Relaxed structures: PbTiO3/CaSn0.5Ge0.5O3 on NdGaO3(001)

Each layer is strained to the substrate's lattice, and an alloy is one ordered cell. In a superlattice, the layers' middles were held while the interfaces relaxed.

Bulk CaSn0.5Ge0.5O3, strained in its (001) plane, started from a⁻a⁻c⁺ tilts (CaSn0.5Ge0.5O3), relaxed in r2SCAN:
{"group": "P2_1/c", "cell": {"a": 5.47, "b": 5.47, "c": 9.385, "beta": 125.48}, "sites": [["Ca", "4e", 0.2395, 0.5434, 0.2489], ["Ge", "2a", 0, 0, 0], ["O", "4e", 0.1502, 0.7175, 0.9541], ["O", "4e", 0.2373, 0.1996, 0.9553], ["O", "4e", 0.3267, 0.5245, 0.7395], ["Sn", "2d", 0.5, 0, 0.5]]}

Bulk CaSn0.5Ge0.5O3, strained in its (001) plane, started from a⁻a⁻c⁻ tilts (CaSn0.5Ge0.5O3), relaxed in r2SCAN:
{"group": "C2/m", "cell": {"a": 9.356, "b": 5.47, "c": 5.47, "beta": 125.12}, "sites": [["Ca", "4i", 0.2483, 0, 0.7337], ["Ge", "2d", 0, 0.5, 0.5], ["O", "4i", 0.2393, 0.5, 0.831], ["O", "8j", 0.051, 0.2581, 0.3121], ["Sn", "2a", 0, 0, 0]]}

A superlattice of the two layers (11 Ca, 5 Ge, 72 O, 13 Pb, 6 Sn and 13 Ti atoms), relaxed in r2SCAN:
120
Lattice="5.47 0 0 0 5.47 0 -0.0619 -0.0032 47.0234" pbc="T T T"
Ti 2.704 2.687 0.02
Sn 0.007 5.421 0.014
O 3.834 1.155 0.282
O 4.309 3.81 0.285
Ca 5.435 2.488 1.941
O 2.302 2.841 1.899
Ca 2.771 5.232 1.923
O 0.454 0.118 2.026
O 3.918 1.09 3.494
O 4.389 3.92 3.485
Ge 5.457 5.467 3.84
Sn 2.73 2.735 3.866
O 1.061 1.543 4.196
O 1.532 4.378 4.19
Ca 0.038 2.975 5.734
O 4.968 5.331 5.662
Ca 2.666 0.237 5.754
O 3.207 2.596 5.832
O 1.171 1.643 7.301
O 1.641 4.28 7.291
Sn 5.447 0 7.642
Ge 2.712 2.735 7.642
O 3.784 1.19 7.993
O 4.254 3.827 7.984
O 2.23 2.869 9.473
Ca 2.758 5.232 9.544
O 0.448 0.134 9.633
Ca 5.391 2.497 9.561
O 3.895 1.092 11.122
O 4.364 3.925 11.112
Ge 5.436 0 11.463
Sn 2.701 2.735 11.463
O 1.038 1.545 11.814
O 1.508 4.378 11.805
O 4.954 5.336 13.294
Ca 2.644 0.238 13.382
Ca 0.012 2.973 13.365
O 3.172 2.601 13.454
O 1.146 1.643 14.934
O 1.618 4.281 14.941
Sn 5.42 0.004 15.282
Ge 2.689 2.728 15.279
O 3.753 1.183 15.63
O 4.229 3.824 15.632
O 2.214 2.847 17.105
Ca 5.364 2.515 17.229
Ca 2.722 5.217 17.176
O 0.402 0.141 17.269
O 3.865 1.081 18.78
O 4.301 3.941 18.806
Sn 2.653 2.702 19.091
Ge 5.409 5.466 19.107
O 1.43 4.336 19.346
O 0.953 1.58 19.429
O 5.142 5.365 21.023
Pb 2.643 0.09 21.092
O 3.025 2.72 21.092
Ca 5.425 2.949 21.117
O 1.138 1.496 22.813
O 1.378 4.16 22.882
Ti 5.388 0.108 22.978
Ti 2.705 2.827 23.03
O 4.172 3.951 23.139
O 3.898 1.215 23.157
O 2.545 2.669 25.015
Pb 5.431 2.883 25.018
O 0.066 5.427 25.014
Pb 2.682 0.133 25.057
Ti 5.429 0.078 27.001
O 4.11 1.4 26.97
Ti 2.667 2.809 27.026
O 3.967 4.137 26.965
O 1.42 1.222 27.077
O 1.197 3.958 27.066
Pb 2.692 0.081 29.029
O 2.708 2.699 29.022
Pb 5.402 2.824 29.023
O 5.373 5.424 29.024
Ti 5.408 -0.001 31.019
O 3.905 1.231 31.021
O 1.17 1.501 31.017
Ti 2.673 2.734 31.019
O 4.176 3.966 31.021
O 1.441 4.236 31.017
Pb 2.673 -0.001 33.019
O 5.412 -0.001 33.019
O 2.669 2.734 33.019
Pb 5.409 2.734 33.019
Ti 5.408 -0.002 35.02
O 1.441 1.231 35.022
O 4.176 1.501 35.018
Ti 2.673 2.733 35.02
O 1.17 3.966 35.022
O 3.905 4.236 35.018
Pb 2.674 -0.002 37.021
O 5.404 -0.002 37.021
O 2.677 2.733 37.021
Pb 5.408 2.733 37.021
O 3.931 1.294 39.039
O 1.162 1.537 38.98
Ti 2.667 2.674 39.021
O 4.142 4.034 39.034
O 1.437 4.271 38.976
Ti -0.051 5.41 38.997
O 0.009 0.058 40.997
Pb -0.034 2.6 40.991
O 2.581 2.809 40.989
Pb 2.677 5.328 40.989
O 4.082 1.454 42.892
O 3.983 4.19 42.907
Ti 2.69 2.664 43.018
Ti 5.397 5.4 42.964
O 1.297 1.414 43.054
O 1.294 4.142 43.066
Pb 5.409 2.64 44.935
Pb 2.663 5.378 44.93
O 5.225 0.071 44.968
O 2.834 2.757 44.994
O 1.634 4.345 46.844
O 1.056 1.656 46.859
